Relaxed structures from a DFT study of an O vacancy near the interface of amorphous HfO2 on monolayer WSe2

They can include metastable forms and reference structures, such as a clean host or a free molecule. Learned potentials proposed many of the starting structures, and made any amorphous part.

A periodic cell (H8Hf50O103Se32W16, charge +1, net moment 1 μB), relaxed in r2SCAN+rVV10:
209
Lattice="13.1978 0 0 0 11.4296 0 0 0 20.1295" pbc="T T T"
Se 8.642 0.672 1.536
Se 6.958 3.518 1.524
Se 10.307 3.507 1.541
Se 5.268 6.386 1.55
Se 8.624 6.407 1.503
Se 11.932 6.378 1.546
Se 6.99 9.272 1.547
Se 10.289 9.263 1.542
Se 1.998 0.659 1.619
Se 5.297 0.692 1.593
Se 11.939 0.672 1.58
Se 0.371 3.513 1.574
Se 3.63 3.488 1.606
Se 2.006 6.39 1.592
Se 0.374 9.249 1.582
Se 3.625 9.289 1.615
W 5.323 2.599 3.242
W 8.634 2.582 3.19
W 11.918 2.573 3.246
W 0.353 5.423 3.233
W 3.641 5.416 3.233
W 6.971 5.439 3.165
W 10.271 5.428 3.183
W 5.312 8.316 3.197
W 8.634 8.306 3.191
W 11.915 8.284 3.223
W 6.991 11.17 3.215
W 10.276 11.155 3.227
W 1.992 2.56 3.277
W 2.009 8.295 3.262
W 0.36 11.138 3.277
W 3.66 11.162 3.285
Se 7.011 3.559 4.846
Se 5.324 6.394 4.822
Se 8.615 6.386 4.829
Se 5.363 0.701 4.922
Se 8.631 0.694 4.884
Se 11.9 0.675 4.925
Se 0.342 3.541 4.926
Se 3.651 3.525 4.914
Se 10.252 3.546 4.877
Se 1.991 6.376 4.898
Se 11.89 6.378 4.887
Se 0.348 9.221 4.928
Se 3.685 9.232 4.919
Se 6.979 9.249 4.863
Se 10.264 9.241 4.889
Se 2.004 0.66 4.957
H 5.854 6.633 7.036
H 2.849 5.629 7.126
O 5.445 3.438 7.281
H 8.485 7.051 7.299
H 0.375 0.348 7.51
O 3.531 6.014 7.693
O 0.125 10.852 7.675
O 0.946 2.099 7.78
O 10.972 2.542 7.836
O 6.146 6.292 7.896
O 8.395 7.738 7.975
Hf 5.971 1.722 8.089
O 2.904 9.369 8.085
O 4.035 0.966 8.255
O 7.982 1.356 8.448
O 13.107 5.039 8.514
O 1.048 7.692 8.5
Hf 12.69 3.157 8.644
Hf 5.004 4.701 8.746
O 11.934 8.672 8.885
O 10.678 6.409 9.011
Hf 3.01 7.541 9.029
O 6.033 11.15 8.958
Hf 2.412 1.883 9.07
Hf 0.663 9.669 9.094
O 3.219 3.753 9.249
Hf 10.012 8.279 9.282
O 5.045 8.523 9.304
Hf 4.086 10.46 9.259
Hf 9.923 2.029 9.36
Hf 12.735 6.72 9.524
Hf 6.84 7.482 9.466
O 8.77 3.763 9.612
O 5.813 2.876 9.723
O 9.889 11.235 9.723
O 2.089 11.353 9.68
O 8.115 9.206 9.843
Hf 7.819 11.236 9.879
O 11.793 1.369 10.237
O 6.471 5.466 10.194
O 4.05 6.075 10.214
O 0.87 2.955 10.265
O 11.296 3.662 10.367
O 2.334 9.017 10.511
Hf 9.919 5.206 10.586
O 1.593 6.283 10.594
O 8.783 7.035 10.708
O 13.132 10.652 10.908
Hf 7.293 3.35 11.022
Hf 2.313 4.461 10.99
O 8.367 1.463 11.083
O 3.074 1.793 11.137
O 13.128 8.095 11.146
O 10.492 8.988 11.193
Hf 11.22 11.117 11.317
O 11.59 6.105 11.362
O 4.26 10.727 11.362
O 6.383 7.841 11.578
O 7.064 10.493 11.69
Hf 1.786 11.219 11.749
Hf 12.638 2.706 11.818
Hf 5.208 6.08 11.897
Hf 8.443 8.749 12.048
O 8.85 4.382 12.127
Hf 1.736 7.824 12.061
O 6.312 1.945 12.338
O 0.866 4.308 12.417
O 3.738 4.675 12.378
Hf 4.427 1.269 12.458
O 6.326 4.478 12.541
O 3.812 7.804 12.47
Hf 11.711 7.673 12.617
Hf 5.264 9.352 12.611
O 0.773 1.325 12.708
O 11.264 1.256 12.697
O 9.365 10.648 12.875
Hf 7.652 0.512 13.124
O 1.44 9.633 13.054
O 2.982 0.207 13.413
O 11.85 3.701 13.42
O 9.736 8.002 13.46
O 0.464 7.21 13.585
O 11.919 9.604 13.553
O 5.616 11.289 13.611
O 7.134 8.893 13.722
O 8.591 2.217 13.777
Hf 7.852 4.17 13.933
O 3.727 2.514 13.979
O 11.489 6.198 14.129
O 5.209 6.316 14.104
Hf 10.561 2.38 14.244
Hf 0.099 5.107 14.197
O 7.948 6.162 14.278
Hf 4.298 4.393 14.435
Hf 1.925 1.61 14.486
O 2.638 5.602 14.616
O 4.75 9.015 14.648
Hf 10.27 10.013 14.723
Hf 0.456 9.545 14.837
O 0.765 3.239 14.933
O 6.237 3.793 15.062
O 9.626 4.183 15.09
Hf 9.792 6.453 15.135
O 7.708 11.329 15.114
Hf 6.664 7.562 15.167
O 10.278 0.604 15.275
Hf 3.455 7.293 15.294
O 1.285 11.289 15.426
Hf 5.605 10.745 15.561
O 10.317 8.306 15.848
O 1.879 8.494 15.791
O 12.028 10.271 15.978
O 11.537 2.556 16.108
O 13.068 5.253 16.281
O 5.175 7.136 16.443
O 2.359 2.074 16.494
O 4.263 4.048 16.558
O 8.104 7.145 16.559
O 6.622 9.386 16.639
O 6.075 1.103 16.661
O 4.011 11.062 16.834
O 8.153 2.762 16.857
Hf 8.326 0.673 16.954
Hf 0.243 3.249 16.962
O 10.183 5.667 17.003
Hf 11.469 0.551 17.092
Hf 6.236 3.389 17.064
O 2.929 6.579 17.12
O 9.672 10.477 17.116
Hf 10.067 3.606 17.239
O 12.721 7.945 17.165
Hf 1.987 0.128 17.425
O 0.132 1.191 17.588
Hf 11.001 8.924 17.655
Hf 1.599 7.907 17.908
O 9.99 1.567 17.971
O 6.582 5.146 17.955
Hf 12.189 6.041 18.028
Hf 3.24 3.123 18.088
O 11.864 4.012 18.231
Hf 4.81 6.435 18.245
O 1.448 9.892 18.296
Hf 5.095 0.526 18.434
O 1.451 3.779 18.403
Hf 8.382 6.436 18.352
O 7.321 0.009 18.567
Hf 6.927 9.408 18.622
O 5.255 2.584 18.651
O 10.544 7.311 18.734
O 11.823 10.545 18.683
O 3.135 1.13 18.804
O 9.064 4.501 18.929
O 6.563 7.444 18.926
H 12.765 10.46 18.924
O 0.629 6.571 18.996
O 3.575 7.968 18.995
O 3.707 4.944 19.167
O 5.2 10.081 19.193
H 3.98 8.816 19.274
H 2.807 5.265 19.366
H 8.524 3.962 19.522

A periodic cell (H8Hf50O103Se32W16, charge +2), relaxed in r2SCAN+rVV10:
209
Lattice="13.1978 0 0 0 11.4296 0 0 0 20.1295" pbc="T T T"
Se 8.671 0.662 1.527
Se 6.982 3.504 1.518
Se 10.333 3.496 1.525
Se 5.287 6.371 1.545
Se 8.642 6.39 1.503
Se 11.954 6.375 1.516
Se 7.015 9.262 1.541
Se 10.326 9.252 1.54
Se 2.03 0.65 1.613
Se 5.322 0.679 1.582
Se 11.972 0.662 1.567
Se 0.403 3.503 1.561
Se 3.661 3.484 1.595
Se 2.042 6.388 1.594
Se 0.411 9.241 1.575
Se 3.658 9.281 1.61
W 5.349 2.586 3.233
W 8.663 2.571 3.178
W 11.947 2.564 3.229
W 0.379 5.417 3.214
W 3.669 5.405 3.233
W 6.994 5.424 3.16
W 10.297 5.416 3.167
W 5.341 8.303 3.189
W 8.663 8.293 3.182
W 11.95 8.274 3.212
W 10.309 11.148 3.216
W 7.02 11.162 3.206
W 2.024 2.553 3.267
W 2.041 8.289 3.26
W 0.389 11.129 3.268
W 3.691 11.152 3.28
Se 7.039 3.545 4.838
Se 5.353 6.384 4.82
Se 8.645 6.373 4.819
Se 2.033 0.653 4.949
Se 5.393 0.69 4.914
Se 8.662 0.685 4.873
Se 11.93 0.669 4.914
Se 0.369 3.535 4.91
Se 3.681 3.512 4.91
Se 10.283 3.536 4.863
Se 2.012 6.365 4.891
Se 11.917 6.366 4.869
Se 0.377 9.214 4.921
Se 3.719 9.223 4.915
Se 7.01 9.239 4.852
Se 10.296 9.231 4.875
H 5.91 6.625 7.04
H 2.917 5.605 7.087
O 5.496 3.43 7.292
H 8.518 7.067 7.313
H 0.402 0.34 7.492
O 3.58 5.997 7.671
O 0.148 10.846 7.659
O 0.979 2.095 7.76
O 10.993 2.53 7.839
O 6.192 6.288 7.904
O 8.428 7.749 7.995
O 2.975 9.355 8.04
Hf 6.013 1.718 8.113
O 4.077 0.961 8.251
O 8.022 1.356 8.488
O 13.125 5.037 8.485
O 1.071 7.691 8.474
Hf 12.721 3.154 8.621
Hf 5.042 4.698 8.744
O 11.952 8.668 8.874
Hf 2.444 1.875 9.049
O 10.707 6.404 9.047
Hf 3.042 7.542 8.977
O 6.073 11.146 8.98
Hf 0.67 9.663 9.081
O 3.256 3.742 9.237
Hf 4.122 10.45 9.242
Hf 10.041 8.276 9.305
O 5.084 8.512 9.305
Hf 9.955 2.03 9.37
Hf 12.771 6.711 9.509
Hf 6.87 7.486 9.476
O 8.797 3.763 9.644
O 2.122 11.341 9.649
O 5.845 2.873 9.746
O 9.918 11.24 9.756
O 8.146 9.203 9.882
Hf 7.851 11.233 9.917
O 11.828 1.369 10.243
O 0.9 2.955 10.244
O 6.486 5.473 10.209
O 4.047 6.066 10.206
O 11.333 3.668 10.356
O 2.366 9.006 10.464
Hf 9.949 5.202 10.617
O 1.585 6.262 10.571
O 8.814 7.027 10.748
O 13.165 10.652 10.891
Hf 2.347 4.458 10.963
O 8.39 1.463 11.136
O 3.099 1.777 11.127
Hf 7.323 3.347 11.052
O 13.148 8.104 11.118
O 10.522 8.985 11.209
Hf 11.256 11.115 11.333
O 11.623 6.091 11.405
O 4.285 10.721 11.356
O 6.405 7.847 11.59
O 7.081 10.497 11.724
Hf 1.824 11.217 11.712
Hf 12.657 2.715 11.794
Hf 5.222 6.087 11.883
Hf 1.767 7.813 12.012
Hf 8.459 8.739 12.081
O 8.896 4.345 12.166
O 6.336 1.955 12.377
O 0.889 4.297 12.394
O 3.757 4.676 12.376
O 3.831 7.811 12.449
Hf 4.457 1.26 12.45
O 6.357 4.487 12.565
Hf 11.743 7.678 12.608
Hf 5.279 9.355 12.614
O 0.797 1.315 12.678
O 11.284 1.289 12.688
O 9.376 10.659 12.881
O 1.492 9.618 13.018
Hf 7.674 0.536 13.148
O 3.007 0.204 13.394
O 11.827 3.751 13.384
O 0.497 7.163 13.517
O 9.809 8.062 13.508
O 11.952 9.655 13.502
O 5.632 11.286 13.639
O 7.131 8.896 13.752
O 8.597 2.264 13.885
O 3.759 2.52 13.974
Hf 7.873 4.244 13.961
Hf 0.102 5.101 14.132
O 5.224 6.34 14.068
Hf 10.584 2.394 14.231
O 8.046 6.244 14.15
O 11.522 6.256 14.217
Hf 1.954 1.618 14.429
Hf 4.309 4.412 14.432
O 2.667 5.625 14.619
O 4.72 9.02 14.662
Hf 10.294 9.988 14.697
Hf 0.463 9.624 14.773
O 0.755 3.213 14.853
O 6.252 3.934 15.12
Hf 6.645 7.498 15.139
O 7.718 11.355 15.143
O 10.391 0.575 15.187
O 9.634 4.298 15.248
Hf 9.815 6.479 15.22
Hf 3.408 7.336 15.293
O 1.286 11.321 15.387
Hf 5.65 10.697 15.574
O 1.703 8.461 15.842
O 10.089 8.357 15.941
O 12.023 10.137 15.995
O 11.526 2.576 16.077
O 13.172 5.212 16.252
O 5.132 7.073 16.419
O 2.27 2.074 16.495
O 4.193 3.975 16.542
O 7.962 6.743 16.51
O 6.694 9.296 16.627
O 6.049 1.109 16.67
O 4.009 11.026 16.822
O 8.099 2.83 16.918
Hf 0.265 3.087 16.868
Hf 8.279 0.756 16.965
Hf 11.42 0.503 17.055
Hf 6.162 3.376 17.087
O 2.886 6.653 17.114
O 9.641 10.584 17.092
Hf 10.071 3.664 17.283
O 10.339 5.894 17.287
Hf 1.981 0.106 17.4
O 0.092 1.109 17.552
O 12.386 7.871 17.709
Hf 10.67 8.916 17.775
O 9.983 1.625 17.914
Hf 12.467 5.82 17.986
Hf 1.592 7.976 17.982
Hf 3.185 3.123 18.11
O 6.375 5.107 18.103
O 11.869 3.893 18.228
O 1.362 3.764 18.341
Hf 4.682 6.475 18.256
O 1.359 9.941 18.328
Hf 5.07 0.488 18.443
Hf 8.085 6.342 18.394
O 7.326 0.011 18.557
Hf 7.064 9.392 18.608
O 5.19 2.562 18.672
O 8.955 8.253 18.705
O 11.665 10.526 18.675
O 3.098 1.104 18.782
O 8.962 4.5 18.931
O 6.43 7.473 18.925
H 12.607 10.376 18.883
O 0.864 6.451 18.979
O 3.516 8.072 18.989
O 3.542 4.985 19.133
O 5.262 10.046 19.137
H 2.618 5.312 19.226
H 4.013 8.902 19.208
H 8.451 3.9 19.494

A periodic cell (H8Hf50O103Se32W16), relaxed in r2SCAN+rVV10:
209
Lattice="13.1978 0 0 0 11.4296 0 0 0 20.1295" pbc="T T T"
Se 8.66 0.696 1.531
Se 6.977 3.543 1.523
Se 10.323 3.536 1.535
Se 5.283 6.411 1.55
Se 8.637 6.437 1.506
Se 7.018 9.294 1.538
Se 10.305 9.281 1.533
Se 2.02 0.685 1.618
Se 5.318 0.715 1.596
Se 11.96 0.696 1.573
Se 0.392 3.541 1.573
Se 3.654 3.515 1.605
Se 2.027 6.416 1.595
Se 11.957 6.403 1.551
Se 0.395 9.272 1.581
Se 3.651 9.315 1.613
W 5.346 2.624 3.245
W 8.653 2.609 3.189
W 11.937 2.599 3.241
W 0.375 5.448 3.237
W 3.659 5.442 3.237
W 6.987 5.462 3.167
W 10.291 5.455 3.183
W 5.34 8.345 3.198
W 8.653 8.337 3.193
W 11.934 8.31 3.227
W 7.012 11.188 3.214
W 10.298 11.175 3.22
W 2.013 2.586 3.275
W 2.032 8.32 3.264
W 0.38 11.162 3.274
W 3.681 11.187 3.285
Se 7.032 3.585 4.849
Se 5.343 6.423 4.823
Se 8.634 6.412 4.829
Se 5.385 0.724 4.923
Se 8.654 0.717 4.878
Se 11.919 0.699 4.918
Se 3.671 3.549 4.915
Se 0.361 3.562 4.926
Se 10.273 3.571 4.874
Se 2.011 6.403 4.902
Se 11.91 6.402 4.889
Se 0.37 9.247 4.927
Se 3.71 9.258 4.917
Se 7.002 9.274 4.87
Se 10.284 9.268 4.891
Se 2.023 0.685 4.955
H 5.875 6.599 7.039
H 2.879 5.59 7.093
O 5.45 3.42 7.285
H 8.482 7.048 7.302
H 0.371 0.315 7.527
O 3.543 5.979 7.677
O 0.109 10.824 7.698
O 0.942 2.079 7.782
O 10.972 2.513 7.844
O 6.159 6.264 7.904
O 8.39 7.732 7.98
O 2.954 9.343 8.042
Hf 5.973 1.704 8.094
O 4.035 0.951 8.256
O 7.983 1.332 8.451
O 13.097 5.017 8.497
O 1.047 7.679 8.487
Hf 12.685 3.136 8.652
Hf 5.008 4.681 8.756
O 11.923 8.649 8.878
O 10.668 6.389 8.999
Hf 3.018 7.53 8.988
O 6.031 11.137 8.97
Hf 2.411 1.864 9.069
Hf 0.637 9.641 9.126
O 3.22 3.732 9.258
Hf 10.004 8.261 9.293
O 5.064 8.509 9.299
Hf 4.084 10.437 9.257
Hf 9.919 2.007 9.373
Hf 12.732 6.698 9.51
Hf 6.838 7.468 9.475
O 8.77 3.746 9.611
O 5.817 2.86 9.725
O 9.887 11.213 9.739
O 2.086 11.329 9.673
O 8.113 9.189 9.854
Hf 7.818 11.216 9.891
O 6.471 5.446 10.206
O 4.051 6.077 10.197
O 11.775 1.355 10.264
O 0.863 2.932 10.268
O 11.301 3.654 10.371
O 2.355 8.987 10.463
Hf 9.919 5.191 10.582
O 1.573 6.251 10.587
O 8.793 7.023 10.721
O 13.127 10.653 10.917
Hf 7.295 3.335 11.034
Hf 2.3 4.441 10.997
O 8.379 1.453 11.082
O 3.065 1.768 11.137
O 13.143 8.104 11.108
O 10.494 8.976 11.196
O 11.597 6.108 11.341
O 4.257 10.708 11.363
Hf 11.21 11.1 11.351
O 6.387 7.826 11.582
O 7.069 10.476 11.701
Hf 1.786 11.235 11.747
Hf 12.633 2.695 11.836
Hf 5.201 6.071 11.895
Hf 1.752 7.808 12.03
O 8.839 4.38 12.118
Hf 8.445 8.733 12.073
O 6.312 1.915 12.318
O 0.869 4.273 12.427
O 3.72 4.686 12.381
O 3.815 7.798 12.444
Hf 4.43 1.254 12.459
O 6.299 4.446 12.549
Hf 11.73 7.671 12.606
Hf 5.26 9.336 12.62
O 11.262 1.25 12.723
O 0.77 1.315 12.718
O 9.369 10.643 12.884
O 1.464 9.624 13.019
Hf 7.654 0.502 13.131
O 2.981 0.212 13.411
O 11.839 3.707 13.421
O 0.484 7.166 13.524
O 9.766 8.026 13.483
O 11.929 9.604 13.512
O 5.607 11.275 13.611
O 7.119 8.875 13.732
O 8.562 2.227 13.772
Hf 7.843 4.195 13.939
O 3.748 2.521 13.972
O 11.509 6.209 14.123
O 5.206 6.327 14.088
Hf 0.106 5.104 14.215
O 7.968 6.194 14.213
Hf 10.541 2.392 14.253
Hf 1.944 1.627 14.497
Hf 4.307 4.404 14.451
O 2.643 5.605 14.632
O 4.712 9.013 14.65
Hf 0.46 9.609 14.796
Hf 10.287 10.013 14.758
O 0.761 3.223 14.931
O 6.249 3.881 15.107
O 9.597 4.188 15.076
Hf 9.81 6.46 15.134
O 7.686 11.324 15.103
Hf 6.664 7.527 15.179
O 10.214 0.629 15.286
Hf 3.421 7.306 15.316
O 1.329 11.299 15.422
Hf 5.611 10.726 15.562
O 1.776 8.467 15.786
O 10.276 8.317 15.91
O 12.044 10.342 15.883
O 11.533 2.558 16.093
O 13.124 5.246 16.292
O 5.158 7.095 16.438
O 2.361 2.066 16.503
O 6.058 1.107 16.634
O 4.24 4.019 16.551
O 8.088 6.968 16.558
O 6.654 9.339 16.596
O 4.012 11.028 16.843
Hf 8.319 0.734 16.911
O 8.135 2.814 16.879
O 10.383 5.645 16.896
Hf 0.231 3.241 16.972
Hf 11.446 0.519 17.096
Hf 6.222 3.442 17.112
O 2.899 6.63 17.137
O 9.642 10.505 17.079
Hf 10.083 3.639 17.239
O 12.582 7.967 17.342
Hf 1.98 0.129 17.436
O 0.116 1.163 17.579
Hf 10.718 8.85 17.828
Hf 1.524 7.931 17.922
O 9.985 1.584 17.956
Hf 3.239 3.112 18.103
O 6.486 5.158 18.072
Hf 12.188 6.037 18.067
O 11.877 3.974 18.246
Hf 4.771 6.492 18.279
O 1.385 9.915 18.31
Hf 5.106 0.505 18.424
O 1.439 3.724 18.433
Hf 8.335 6.531 18.444
O 7.339 0.05 18.524
Hf 7.045 9.438 18.569
O 11.76 10.472 18.649
O 5.25 2.576 18.667
O 3.139 1.114 18.808
O 10.485 7.1 18.828
H 12.715 10.326 18.814
O 9.071 4.553 18.898
O 6.518 7.51 18.929
O 0.681 6.533 19.017
O 3.541 8.042 18.995
O 3.651 4.975 19.149
O 5.274 10.101 19.207
H 2.732 5.284 19.277
H 3.983 8.882 19.25
H 8.489 3.989 19.424

A periodic cell (H8Hf50O103Se32W16, charge +1, net moment 1 μB), relaxed in r2SCAN+rVV10:
209
Lattice="13.1978 0 0 0 11.4296 0 0 0 20.1295" pbc="T T T"
Se 5.363 0.69 1.508
Se 5.342 6.409 1.523
Se 8.687 6.387 1.548
Se 2.051 0.642 1.635
Se 8.671 0.666 1.58
Se 11.973 0.676 1.583
Se 0.411 3.507 1.578
Se 3.69 3.468 1.616
Se 6.997 3.511 1.555
Se 10.342 3.508 1.572
Se 2.049 6.384 1.585
Se 11.96 6.37 1.56
Se 0.403 9.245 1.576
Se 3.674 9.314 1.612
Se 7.029 9.312 1.588
Se 10.32 9.262 1.56
W 8.678 2.58 3.221
W 0.398 5.42 3.234
W 3.708 5.43 3.211
W 10.317 5.422 3.222
W 7.015 5.456 3.181
W 2.036 8.288 3.244
W 5.354 8.323 3.199
W 8.679 8.303 3.216
W 11.955 8.28 3.231
W 10.333 11.15 3.247
W 5.362 2.512 3.253
W 2.031 2.555 3.273
W 11.963 2.569 3.259
W 0.379 11.124 3.276
W 3.791 11.215 3.28
W 6.968 11.212 3.254
Se 5.363 6.407 4.824
Se 2.059 0.646 4.94
Se 8.671 0.687 4.907
Se 11.951 0.676 4.942
Se 0.394 3.539 4.93
Se 3.695 3.528 4.892
Se 10.3 3.536 4.904
Se 7.033 3.55 4.857
Se 2.05 6.373 4.88
Se 8.655 6.385 4.862
Se 11.948 6.379 4.904
Se 0.396 9.214 4.923
Se 10.31 9.237 4.907
Se 3.718 9.251 4.899
Se 7.01 9.256 4.881
Se 5.423 0.72 5.042
H 2.972 5.723 6.963
H 5.908 6.54 7.023
O 5.399 3.439 7.292
H 8.45 7.085 7.261
H 0.342 0.345 7.48
O 3.525 6.003 7.708
O 0.088 10.863 7.699
O 0.925 2.104 7.787
O 10.956 2.517 7.85
O 6.159 6.24 7.914
Hf 5.954 1.693 8.017
O 8.364 7.74 7.972
O 2.85 9.385 8.091
O 4.01 0.965 8.266
O 7.965 1.347 8.451
O 13.073 5.044 8.503
O 1.027 7.683 8.505
Hf 12.667 3.167 8.633
Hf 4.976 4.672 8.758
O 11.909 8.663 8.875
O 6.008 11.147 8.947
O 10.645 6.404 9.019
Hf 2.997 7.54 8.992
Hf 2.388 1.88 9.068
Hf 0.652 9.667 9.084
Hf 4.062 10.463 9.249
O 3.184 3.752 9.284
Hf 9.986 8.276 9.26
O 5.026 8.531 9.262
Hf 9.882 2.017 9.353
Hf 6.805 7.472 9.447
Hf 12.709 6.718 9.511
O 8.734 3.75 9.615
O 5.795 2.851 9.708
O 9.858 11.213 9.716
O 2.065 11.355 9.693
O 8.084 9.195 9.845
Hf 7.787 11.23 9.867
O 6.441 5.432 10.236
O 4.037 6.124 10.209
O 11.723 1.356 10.298
O 0.82 2.938 10.27
O 11.268 3.657 10.366
O 2.322 9.01 10.517
Hf 9.881 5.189 10.579
O 1.551 6.255 10.612
O 8.741 7.022 10.709
O 13.107 10.648 10.912
Hf 7.237 3.347 11.017
Hf 2.265 4.437 11.007
O 8.328 1.448 11.091
O 13.1 8.098 11.135
O 3.031 1.802 11.155
O 10.468 8.965 11.182
Hf 11.185 11.086 11.311
O 11.56 6.088 11.364
O 4.232 10.732 11.361
O 6.33 7.843 11.556
O 7.028 10.48 11.685
Hf 12.592 2.676 11.82
Hf 1.756 11.213 11.753
Hf 5.184 6.079 11.889
Hf 1.714 7.808 12.041
Hf 8.397 8.726 12.019
O 8.796 4.372 12.123
O 6.282 1.946 12.35
O 0.81 4.269 12.422
O 3.708 4.685 12.375
Hf 4.398 1.267 12.455
O 3.762 7.799 12.533
O 6.251 4.449 12.599
Hf 11.699 7.652 12.589
Hf 5.238 9.36 12.609
O 0.749 1.322 12.715
O 11.257 1.173 12.78
O 9.341 10.65 12.835
Hf 7.608 0.511 13.104
O 1.402 9.623 13.074
O 2.954 0.214 13.423
O 11.774 3.671 13.416
O 0.445 7.136 13.537
O 9.733 8.04 13.457
O 11.918 9.602 13.549
O 5.587 11.288 13.607
O 7.113 8.873 13.696
O 8.566 2.205 13.797
Hf 7.829 4.171 13.939
O 3.733 2.53 13.99
O 11.448 6.202 14.125
O 5.214 6.344 14.096
Hf 0.033 5.095 14.166
O 7.949 6.178 14.193
Hf 10.526 2.328 14.258
Hf 4.328 4.413 14.416
Hf 1.917 1.639 14.476
O 2.685 5.592 14.604
O 4.725 9.042 14.63
Hf 10.25 9.992 14.616
Hf 0.436 9.601 14.85
O 0.75 3.252 14.922
O 9.606 4.182 15.099
Hf 9.745 6.476 15.112
O 7.676 11.33 15.094
O 6.242 3.863 15.155
Hf 3.448 7.333 15.202
Hf 6.652 7.567 15.171
O 10.125 0.546 15.436
O 1.22 11.342 15.435
Hf 5.599 10.75 15.565
O 1.857 8.527 15.747
O 10.197 8.376 15.848
O 11.902 10.301 16
O 11.551 2.529 16.075
O 13.066 5.28 16.259
O 5.115 7.19 16.428
O 2.404 2.113 16.483
O 8.076 7.004 16.512
O 6.067 1.103 16.645
O 6.676 9.352 16.55
O 4.302 4.257 16.698
O 3.991 11.061 16.825
Hf 8.304 0.753 16.91
O 8.14 2.82 16.876
Hf 0.258 3.287 16.95
O 10.216 5.673 16.984
O 2.812 6.567 17.036
Hf 11.536 0.6 17.125
O 12.681 7.978 17.119
Hf 6.267 3.548 17.18
Hf 10.094 3.593 17.213
Hf 2.052 0.152 17.421
O 0.16 1.246 17.586
Hf 10.935 8.974 17.647
O 9.26 10.262 17.551
O 10.012 1.569 17.947
Hf 1.553 7.956 17.86
Hf 12.193 6.071 17.988
Hf 3.238 3.119 18.118
O 6.507 5.341 18.082
Hf 4.541 6.31 18.108
O 11.875 4.03 18.194
O 1.407 9.929 18.25
Hf 8.536 6.363 18.327
O 1.44 3.774 18.402
Hf 5.162 0.528 18.466
Hf 7.27 9.62 18.458
O 7.318 0.258 18.612
O 5.265 2.637 18.642
O 10.495 7.358 18.704
O 11.809 10.574 18.666
O 3.161 1.141 18.811
O 9.068 4.419 18.901
O 3.603 7.969 18.894
H 12.751 10.458 18.905
O 0.617 6.613 18.955
O 5.408 10.029 18.974
H 4.103 8.787 19.126
O 3.559 4.936 19.235
O 7.607 7.831 19.159
H 2.668 5.199 19.534
H 8.698 3.895 19.626
